Relaxed structures: Fm-3m Al(111) on Pbca HfO2(011)

8 cells of Al(111) on 1 of HfO2(011), with [1-21] along [100]; the film is strained by +3.4% and +0.0% in the plane and −1.1% along its normal. The learned potential PET-MAD placed the film on the substrate, for up to three pairs of terminations. DFT then relaxed up to 6 Å on each side of the interface, with the rest of the substrate held and the rest of the film rigid, and the same atoms of each slab alone.

The interface (Al48Hf32O64), relaxed in r2SCAN+rVV10:
144
Lattice="5.037 0 0 0 11.2489 0 0 0 44.8" pbc="T T F"
O 0.531 0.666 6.681
O 2.388 6.559 6.821
Hf 1.381 4.963 7.384
O 2.559 3.293 7.468
Hf 4.285 10.659 7.473
O 0.095 3.296 7.586
O 0.124 8.842 7.619
O 2.68 9.297 7.761
O 4.642 5.66 8.028
Hf 3.68 7.471 8.069
Hf 1.297 1.777 8.169
O 3.07 0.688 8.393
Hf 3.849 3.843 9.061
O 2.065 5.073 9.219
O 0.369 11.083 9.161
Hf 1.353 9.248 9.365
O 2.563 7.576 9.845
O 0.026 7.657 9.83
O 0.064 2.301 9.924
O 2.558 2.433 10.101
Hf 3.752 0.721 10.414
O 3.097 10.027 10.355
O 4.475 5.002 10.692
Hf 1.214 6.138 10.76
Hf 3.833 8.391 11.447
O 0.644 9.457 11.438
Hf 1.23 2.569 11.762
O 1.879 4.489 11.875
O 2.506 0.842 12.077
O 5.025 0.785 12.185
O 2.506 6.882 12.294
O 5.025 6.825 12.403
O 4.375 3.171 12.621
Hf 3.749 5.109 12.7
O 3.181 9.522 13.001
Hf 1.288 10.563 13.025
Hf 3.749 1.519 13.765
O 1.856 2.561 13.788
Hf 1.288 6.974 14.089
O 0.662 8.912 14.168
O 0.012 5.258 14.387
O 2.531 5.201 14.495
O 0.012 0.049 14.604
O 2.531 11.241 14.713
O 3.181 7.588 14.931
Hf 3.807 9.525 15.01
O 4.375 2.689 15.311
Hf 1.23 3.731 15.335
Hf 3.807 5.936 16.075
O 0.662 6.977 16.098
Hf 1.23 0.142 16.399
O 1.856 2.079 16.478
O 2.506 9.674 16.697
O 5.025 9.617 16.805
O 2.506 4.465 16.914
O 5.025 4.408 17.023
O 4.375 0.755 17.241
Hf 3.749 2.692 17.32
O 3.181 7.105 17.621
Hf 1.288 8.147 17.645
O 1.856 0.144 18.408
Hf 3.749 10.352 18.385
Hf 1.288 4.558 18.709
O 0.662 6.495 18.788
O 0.012 2.841 19.007
O 2.531 2.785 19.115
O 0.012 8.881 19.224
O 2.541 8.809 19.35
O 3.154 5.175 19.562
Hf 3.814 7.099 19.633
O 4.388 0.224 19.955
Hf 1.221 1.284 19.957
Hf 3.805 3.529 20.689
O 0.586 4.628 20.709
Hf 1.263 8.968 21.031
O 1.905 10.898 21.068
O 2.515 7.234 21.354
O 5.026 7.293 21.384
O 5.021 1.989 21.596
O 2.496 2.074 21.568
Hf 3.746 0.326 22.029
O 4.565 9.691 22.15
O 3.017 4.605 22.258
Hf 1.246 5.746 22.289
Hf 3.771 7.916 23.045
O 1.959 8.985 23.054
Hf 1.318 2.126 23.297
O 0.438 3.976 23.3
O 2.441 0.395 23.628
O 4.984 0.668 23.724
O 4.941 6.37 23.652
O 2.478 6.4 24.129
Hf 3.834 4.716 24.16
Hf 1.016 10.28 24.29
O 2.531 3.191 24.644
O 4.599 8.794 24.681
Al 2.183 6.565 26.013
Al 2.196 3.603 26.447
Al 4.724 8.118 26.402
Al 2.25 0.853 26.845
Al 4.752 2.38 26.832
Al 4.775 5.271 26.847
Al 2.224 9.32 26.828
Al 4.764 10.885 26.968
Al 3.875 3.789 29.033
Al 1.417 5.171 29.006
Al 3.853 6.609 28.996
Al 1.318 7.94 29.006
Al 3.9 0.97 29.141
Al 1.393 2.377 29.054
Al 3.906 9.354 29.051
Al 1.401 10.779 29.131
Al 0.526 0.949 31.341
Al 3.044 2.355 31.341
Al 0.526 3.761 31.341
Al 3.044 5.167 31.341
Al 0.526 6.573 31.341
Al 3.044 7.98 31.341
Al 0.526 9.386 31.341
Al 3.044 10.792 31.341
Al 2.205 0.949 33.612
Al 4.723 2.355 33.612
Al 2.205 3.761 33.612
Al 4.723 5.167 33.612
Al 2.205 6.573 33.612
Al 4.723 7.98 33.612
Al 2.205 9.386 33.612
Al 4.723 10.792 33.612
Al 3.867 0.945 35.878
Al 1.348 2.351 35.878
Al 3.867 3.757 35.878
Al 1.348 5.163 35.878
Al 3.867 6.569 35.878
Al 1.348 7.975 35.878
Al 3.867 9.381 35.878
Al 1.348 10.787 35.878
Al 0.499 0.939 38.174
Al 3.018 2.345 38.174
Al 0.499 3.751 38.174
Al 3.018 5.157 38.174
Al 0.499 6.563 38.174
Al 3.018 7.969 38.174
Al 0.499 9.375 38.174
Al 3.018 10.781 38.174

The strained slab of Fm-3m Al(111) alone (Al48), relaxed in r2SCAN+rVV10:
48
Lattice="5.037 0 0 0 11.2489 0 0 0 25.6" pbc="T T F"
Al 2.256 0.961 7.103
Al 4.774 2.367 7.103
Al 2.256 3.773 7.103
Al 4.774 5.179 7.103
Al 2.256 6.585 7.103
Al 4.774 7.991 7.103
Al 2.256 9.397 7.103
Al 4.774 10.804 7.103
Al 3.93 0.958 9.399
Al 1.412 2.364 9.399
Al 3.93 3.77 9.399
Al 1.412 5.176 9.399
Al 3.93 6.582 9.399
Al 1.412 7.988 9.399
Al 3.93 9.394 9.399
Al 1.412 10.8 9.399
Al 0.548 0.959 11.665
Al 3.066 2.365 11.665
Al 0.548 3.771 11.665
Al 3.066 5.177 11.665
Al 0.548 6.583 11.665
Al 3.066 7.989 11.665
Al 0.548 9.396 11.665
Al 3.066 10.802 11.665
Al 2.227 0.959 13.936
Al 4.745 2.365 13.936
Al 2.227 3.771 13.936
Al 4.745 5.177 13.936
Al 2.227 6.583 13.936
Al 4.745 7.989 13.936
Al 2.227 9.396 13.936
Al 4.745 10.802 13.936
Al 3.889 0.954 16.202
Al 1.37 2.361 16.202
Al 3.889 3.767 16.202
Al 1.37 5.173 16.202
Al 3.889 6.579 16.202
Al 1.37 7.985 16.202
Al 3.889 9.391 16.202
Al 1.37 10.797 16.202
Al 0.521 0.948 18.497
Al 3.04 2.355 18.497
Al 0.521 3.761 18.497
Al 3.04 5.167 18.497
Al 0.521 6.573 18.497
Al 3.04 7.979 18.497
Al 0.521 9.385 18.497
Al 3.04 10.791 18.497
